Relaxed structures: amorphous SiO2/HfO2 with an oxide layer of 75% Tb and 25% Po

Each slab has the added oxide between SiO2 below and HfO2 above. Learned potentials melted, quenched and relaxed it. DFT then relaxed only its middle, for up to 12 steps.

A slab (Hf24O109Po2Si24Tb6), relaxed in r2SCAN:
165
Lattice="10.5 0 0 0 10.5 0 0 0 29" pbc="T T F"
O 8.124 0.929 5.061
O 7.974 6.078 5.205
O 0.269 1.223 5.333
O 9.106 3.44 5.261
O 7.489 8.835 5.278
O 5.513 0.102 5.374
Si 9.298 1.867 5.699
Si 7.098 10.354 5.723
O 2.879 0.58 5.873
O 4.642 2.486 5.966
Si 8.251 4.642 5.983
O 5.643 7.14 5.998
Si 7.268 7.373 5.958
O 1.047 9.253 6.138
O 6.774 4.021 6.183
O 4.247 4.987 6.22
Si 1.318 0.357 6.253
Si 4.408 0.924 6.257
O 2.831 7.26 6.317
Si 4.265 6.544 6.64
Si 5.257 3.793 6.652
Si 1.547 7.996 7.044
O 7.22 0.104 7.335
O 9.171 1.807 7.319
O 0.276 7.023 7.326
O 9.016 5.047 7.373
O 8.074 7.434 7.392
O 4.71 0.629 7.847
O 1.049 0.831 7.79
Si 9.333 6.546 7.946
O 5.75 8.758 8.151
O 5.366 3.629 8.265
O 4.401 6.579 8.262
Si 6.03 10.327 8.388
Si 10.263 1.562 8.472
O 2.059 8.61 8.451
O 2.837 3.448 8.825
O 0.147 3.054 9.002
Si 5.073 7.692 9.225
Si 4.313 3.6 9.503
O 9.474 6.565 9.551
O 9.894 0.564 9.707
Si 1.532 3.349 9.824
O 6.389 0.219 9.891
Si 2.336 8.469 10.002
O 3.931 8.365 10.187
O 6.044 6.965 10.311
O 4.444 4.916 10.465
O 1.751 1.943 10.609
O 4.519 2.425 10.597
O 7.631 2.45 10.603
O 1.454 7.216 10.552
O 1.734 9.82 10.608
O 1.39 4.541 10.849
Si 10.334 7.193 10.795
Si 0.166 10.193 10.844
O 9.915 8.764 10.998
Si 7.009 1.039 11.145
Po 8.558 4.103 11.407
Si 5.488 5.81 11.359
O 8.118 0.092 11.837
O 6.784 4.957 11.867
O 9.912 6.353 12.094
Si 1.761 1.554 12.174
Si 4.494 2.054 12.201
O 0.421 0.544 12.254
O 5.92 1.291 12.337
O 3.26 0.989 12.472
O 4.587 6.316 12.594
Tb 2.452 4.959 12.764
O 1.506 2.872 13.048
O 8.865 3.206 13.117
O 4.312 3.29 13.223
O 1.898 7.267 13.565
Po 8.754 0.319 13.806
Hf 10.423 7.044 14.022
O 9.39 8.897 14.17
O 0.748 5.072 14.361
Tb 3.884 7.326 14.481
O 6.992 10.246 14.583
Tb 10.494 2.953 14.659
O 8.517 6.362 14.669
O 3.299 5.255 15.039
O 1.095 1.094 15.168
O 3.805 0.842 15.628
Tb 4.63 3.604 15.584
Tb 7.715 8.208 15.6
O 5.489 8.459 15.569
O 8.778 1.637 15.664
O 6.462 4.61 15.666
O 0.216 7.054 16.019
Hf 5.475 10.403 16.135
Si 2.278 1.185 16.22
Hf 1.554 5.702 16.217
Hf 8.167 5.203 16.284
O 10.059 4.136 16.505
O 2.789 7.416 16.502
O 2.475 2.808 16.622
O 6.409 1.578 16.838
Si 8.002 1.176 17.016
O 7.809 10.002 17.183
O 7.927 6.869 17.374
O 1.982 0.181 17.515
O 4.167 4.793 17.858
O 4.607 9.788 17.889
Hf 2.826 8.645 18.023
O 8.904 1.728 18.241
O 8.108 4.344 18.177
O 1.196 5.184 18.208
Hf 9.928 3.478 18.441
Hf 2.834 3.483 18.622
O 1.004 8.535 18.795
O 4.187 2.15 19.007
O 1.041 2.29 19.067
Tb 8.027 8.938 19.218
O 3.088 7.214 19.386
Hf 0.968 0.273 19.484
O 6.343 7.142 19.454
Hf 4.657 0.406 19.642
Hf 7.887 5.79 19.552
Hf 4.691 5.889 19.576
Hf 0.862 6.615 19.694
O 9.447 7.194 19.696
O 2.844 10.052 20.023
O 6.248 4.67 20.131
O 9.854 4.688 20.066
O 6.35 10.025 20.093
O 9.776 10.048 20.069
O 2.945 4.683 20.18
O 1.062 0.686 21.731
O 4.562 0.693 21.728
O 8.062 0.693 21.73
O 1.066 5.936 21.735
O 4.562 5.944 21.733
O 8.061 5.945 21.735
O 1.064 3.41 21.925
O 4.563 3.418 21.928
O 8.066 3.419 21.923
O 1.062 8.66 21.916
O 4.563 8.667 21.93
O 8.062 8.667 21.928
Hf 2.813 4.531 22.218
Hf 6.314 4.536 22.213
Hf 9.816 4.534 22.217
Hf 2.811 9.78 22.209
Hf 6.312 9.783 22.215
Hf 9.813 9.782 22.21
Hf 1.062 1.942 23.316
Hf 4.561 1.945 23.314
Hf 8.063 1.949 23.312
Hf 1.063 7.197 23.314
Hf 4.562 7.195 23.319
Hf 8.062 7.199 23.319
O 2.811 0.65 23.681
O 6.31 0.655 23.684
O 9.811 0.652 23.683
O 2.81 3.092 23.746
O 6.315 3.095 23.738
O 9.813 3.095 23.743
O 2.815 5.903 23.689
O 6.311 5.904 23.687
O 9.813 5.905 23.688
O 2.807 8.345 23.741
O 6.313 8.347 23.747
O 9.816 8.347 23.739

A slab (Hf24O109Po2Si24Tb6), relaxed in r2SCAN:
165
Lattice="10.5 0 0 0 10.5 0 0 0 29" pbc="T T F"
O 4.651 5.591 5.049
O 7.371 4.934 5.077
O 1.428 1.684 5.325
O 9.384 2.866 5.319
O 2.756 3.813 5.285
O 6.246 7.569 5.264
O 9.777 0.232 5.589
Si 6.162 5.963 5.566
O 4.251 1.66 5.751
Si 10.389 1.69 5.893
O 6.855 2.518 5.929
Si 8.045 3.649 5.906
Si 3.29 5.213 5.868
O 2.093 6.323 5.88
O 6.211 10.37 5.89
Si 2.782 2.344 5.973
O 8.3 8.687 6.037
O 0.492 8.458 6.227
Si 6.706 8.83 6.21
Si 5.757 1.38 6.364
Si 9.676 9.382 6.473
Si 1.117 7.121 6.919
O 6.214 5.723 7.172
O 8.59 4.231 7.346
O 3.717 4.89 7.398
O 10.267 6.33 7.405
O 10.495 1.789 7.525
O 2.528 2.356 7.592
O 6.161 8.542 7.707
O 5.701 1.542 7.977
O 9.468 9.701 8.043
O 0.676 4.146 8.209
Si 9.78 4.975 8.171
Si 5.046 5.304 8.204
O 2.06 7.514 8.19
Si 1.121 2.605 8.366
O 5.539 3.97 9.034
Si 6.119 8.02 9.211
Si 5.865 2.394 9.339
O 5.245 6.594 9.253
Si 9.056 9.132 9.501
O 7.724 8.141 9.615
O 9.395 5.231 9.71
Si 1.429 7.746 9.713
O 1.113 2.168 9.915
O 10.435 8.353 9.878
O 7.286 2.035 10.029
O 5.198 9.083 10.044
O 4.823 1.852 10.427
O 2.507 8.71 10.406
O 8.836 10.415 10.431
O 1.253 6.32 10.472
Si 10.411 5.519 10.959
Si 3.931 9.083 11.052
Si 7.891 1.02 11.185
Si 1.301 2.737 11.435
O 0.556 4.169 11.588
O 2.898 2.746 11.687
O 3.659 0.01 11.797
Si 4.054 1.587 11.797
O 9.511 6.351 11.997
O 8.821 2.012 12.074
O 4.25 7.907 12.125
O 6.933 0.228 12.198
O 6.898 7.297 12.416
O 0.804 1.768 12.62
Si 8.289 6.588 13.049
Si 5.457 7.605 13.142
O 4.726 1.946 13.24
Si 9.823 1.652 13.318
Po 4.925 4.223 13.577
O 7.882 5.192 13.705
O 9.705 0.102 13.766
Tb 7.661 9.771 14.046
O 5.02 6.341 14.089
O 8.807 7.726 14.09
O 5.583 8.781 14.238
O 3.15 4.152 14.4
O 9.595 2.672 14.532
Po 1.549 9.738 14.873
O 5.931 3.496 15.139
O 1.362 7.727 15.193
Tb 4.998 1.443 15.514
Tb 8.291 4.073 15.483
Tb 1.981 5.562 15.67
O 6.937 0.645 15.792
O 3.229 10.428 15.957
Tb 5.518 7.41 16.131
Tb 9.516 7.632 16.196
O 7.487 8.648 16.223
O 0.144 9.962 16.223
O 10.259 5.371 16.299
O 7.151 5.908 16.428
O 3.852 5.891 16.578
Hf 7.362 10.114 17.532
O 4.822 1.603 17.756
O 5.329 9.42 17.781
O 1.939 4.16 17.92
O 9.171 9.091 17.956
O 8.882 1.087 18.054
O 1.8 1.306 18.072
O 1.682 6.596 18.084
O 1.874 9.247 18.072
O 8.451 3.952 18.223
O 8.98 6.601 18.222
Hf 3.496 10.485 18.214
Hf 7.135 5.524 18.343
O 5.416 6.792 18.305
Hf 0.202 10.452 18.343
Hf 0.129 5.273 18.393
Hf 3.698 5.319 18.502
O 5.591 4.232 18.595
Hf 8.893 2.432 19.529
Hf 1.831 2.685 19.529
Hf 5.161 2.509 19.551
Hf 1.868 7.926 19.625
O 7.21 9.211 19.556
O 0.073 3.743 19.695
Hf 8.94 7.997 19.696
Hf 5.457 8.204 19.677
O 3.664 9.108 19.777
O 3.52 3.756 19.865
O 0.164 9.117 19.942
O 3.569 1.223 20.025
O 0.093 1.278 20.046
O 7.023 1.739 20.015
O 0.121 6.544 20.116
O 3.517 6.569 20.087
O 7.181 6.628 20.125
O 5.336 2.5 21.744
O 8.845 2.503 21.742
O 1.842 7.75 21.747
O 5.339 7.751 21.747
O 8.843 7.754 21.744
O 1.842 2.502 21.75
O 1.84 5.228 21.94
O 5.337 5.229 21.936
O 8.839 5.231 21.937
O 1.842 10.477 21.938
O 5.338 10.479 21.942
O 8.842 10.483 21.938
Hf 0.093 1.099 22.231
Hf 3.59 1.097 22.235
Hf 7.09 1.097 22.229
Hf 0.089 6.348 22.23
Hf 3.588 6.349 22.231
Hf 7.089 6.348 22.23
Hf 1.839 3.764 23.332
Hf 5.338 3.763 23.325
Hf 8.839 3.762 23.325
Hf 1.84 9.013 23.329
Hf 5.34 9.012 23.33
Hf 8.841 9.015 23.326
O 0.09 2.474 23.702
O 3.591 2.474 23.704
O 7.091 2.473 23.695
O 0.09 7.725 23.698
O 3.589 7.723 23.702
O 7.091 7.724 23.698
O 0.087 4.914 23.755
O 3.59 4.915 23.758
O 7.087 4.913 23.751
O 0.09 10.166 23.756
O 3.588 10.165 23.762
O 7.09 10.164 23.755

A slab (Hf24O109Po2Si24Tb6), relaxed in r2SCAN:
165
Lattice="10.5 0 0 0 10.5 0 0 0 30" pbc="T T F"
O 0.847 8.879 5.479
O 0.932 1.259 5.694
O 0.265 6.257 5.806
O 2.784 7.264 5.821
Si 1.23 7.497 6.249
Si 0.783 10.255 6.33
O 1.045 3.868 6.399
O 5.348 8.243 6.431
O 8.918 4.305 6.468
O 4.71 5.647 6.559
Si 10.377 4.962 6.712
Si 4.135 7.156 6.678
Si 1.398 2.364 6.823
O 9.794 10.191 6.926
O 8.168 1.87 7.049
O 2.973 2.084 7.125
O 4.761 0.127 7.215
O 6.418 3.913 7.246
O 2.071 10.156 7.348
Si 7.937 3.423 7.423
O 7.31 9.97 7.431
Si 5.804 9.42 7.499
Si 8.584 0.428 7.673
Si 3.33 0.616 7.754
Si 5.347 4.935 7.874
O 1.03 7.616 7.878
O 0.608 2.029 8.204
O 3.703 7.353 8.237
O 10.328 5.417 8.275
O 4.253 4.157 8.784
O 5.888 6.121 8.896
O 8.192 3.64 8.996
Si 0.256 6.779 9.043
O 5.713 8.797 9.003
O 9.165 0.664 9.195
Si 4.938 7.411 9.293
O 3.46 0.611 9.362
Si 10.459 1.587 9.619
O 9.337 7.426 9.602
O 1.206 6.554 10.296
Si 4.021 3.808 10.353
O 1.091 0.789 10.523
O 2.731 2.81 10.527
Si 8.628 3.699 10.545
Si 2.698 1.206 10.633
O 10.021 2.839 10.565
O 5.339 2.992 10.84
O 4.537 7.539 10.854
O 8.711 5.246 11.017
Si 8.687 6.891 11
O 7.186 7.5 11.236
O 3.828 5.045 11.289
O 7.728 2.958 11.69
O 3.471 0.587 11.892
Si 5.759 7.858 11.932
Tb 2.403 6.391 12.014
Si 6.178 2.914 12.214
O 9.616 7.327 12.246
O 5.599 9.415 12.311
Po 0.326 9.412 12.663
Si 4.749 0.221 12.834
O 5.793 1.485 12.885
O 2.133 8.39 12.956
O 5.442 6.804 13.112
O 5.929 4.138 13.266
O 1.398 5.148 13.685
O 1.261 0.361 13.751
O 9.137 10.387 13.842
Si 6.128 5.597 13.995
Tb 9.833 6.236 14.175
O 7.692 5.887 14.255
O 4.183 10.388 14.299
O 0.064 8.384 14.438
Tb 10.299 1.612 14.727
Si 1.624 4.483 15.184
O 1.534 2.867 15.326
Tb 2.246 9.254 15.256
O 5.457 5.736 15.469
O 6.994 9.072 15.512
Hf 8.926 9.258 15.536
O 4.215 8.249 15.813
O 3.043 4.786 15.913
O 0.347 5.165 15.959
Hf 5.326 9.985 15.997
O 9.233 7.276 16.091
O 5.529 1.535 16.154
O 0.197 0.016 16.256
O 8.561 1.191 16.348
O 8.017 4.034 16.475
O 1.987 7.298 16.578
Hf 3.921 6.5 16.718
Tb 7.412 6.043 16.776
O 3.098 0.147 16.912
Hf 6.956 2.546 17.128
Tb 3.488 2.643 17.08
Si 9.601 0.495 17.424
Hf 0.262 6.674 17.438
O 5.398 3.766 17.723
O 8.963 9.562 17.792
O 5.584 6.75 18.033
O 5.244 9.741 17.995
O 10.133 1.495 18.501
O 8.902 6.655 18.493
Si 3.602 10.332 18.466
O 3.454 5.321 18.602
O 4.288 1.355 18.775
O 0.502 5.202 18.831
O 0.606 8.199 18.777
O 7.22 1.719 18.918
O 2.071 2.79 18.936
O 3.405 8.69 19.01
O 7.403 4.742 19.363
Hf 5.457 4.98 19.418
O 2.258 0.143 19.54
Hf 5.441 8.339 19.593
Hf 9.184 8.485 19.727
O 7.3 8.713 19.744
Hf 0.879 1.617 19.966
Hf 9.219 5.082 20
Hf 5.726 1.496 20.099
Po 2.142 4.848 20.099
Hf 1.795 8.69 20.306
O 5.048 3.345 20.585
O 10.313 3.354 20.612
O 5.108 6.629 20.602
O 2.074 6.789 20.618
O 10.451 10.032 20.578
O 5.117 10.162 20.639
O 9.831 6.822 20.736
O 3.504 1.52 22.242
O 8.751 1.518 22.239
O 3.499 5.011 22.245
O 8.748 5.011 22.246
O 3.502 8.51 22.246
O 8.751 8.508 22.244
O 0.777 1.514 22.439
O 6.028 1.513 22.434
O 0.774 5.013 22.448
O 6.026 5.012 22.442
O 0.777 8.511 22.442
O 6.027 8.511 22.439
Hf 4.911 3.262 22.727
Hf 10.162 3.262 22.732
Hf 4.912 6.76 22.729
Hf 10.162 6.762 22.735
Hf 4.915 10.263 22.728
Hf 10.165 10.263 22.726
Hf 2.249 1.513 23.826
Hf 7.499 1.513 23.823
Hf 2.248 5.011 23.831
Hf 7.497 5.011 23.829
Hf 2.248 8.511 23.83
Hf 7.497 8.511 23.827
O 3.54 3.262 24.201
O 8.79 3.261 24.203
O 3.539 6.761 24.2
O 8.789 6.762 24.205
O 3.542 10.264 24.198
O 8.791 10.265 24.193
O 1.099 3.261 24.258
O 6.349 3.261 24.252
O 1.099 6.764 24.262
O 6.349 6.763 24.255
O 1.102 10.263 24.253
O 6.352 10.264 24.252
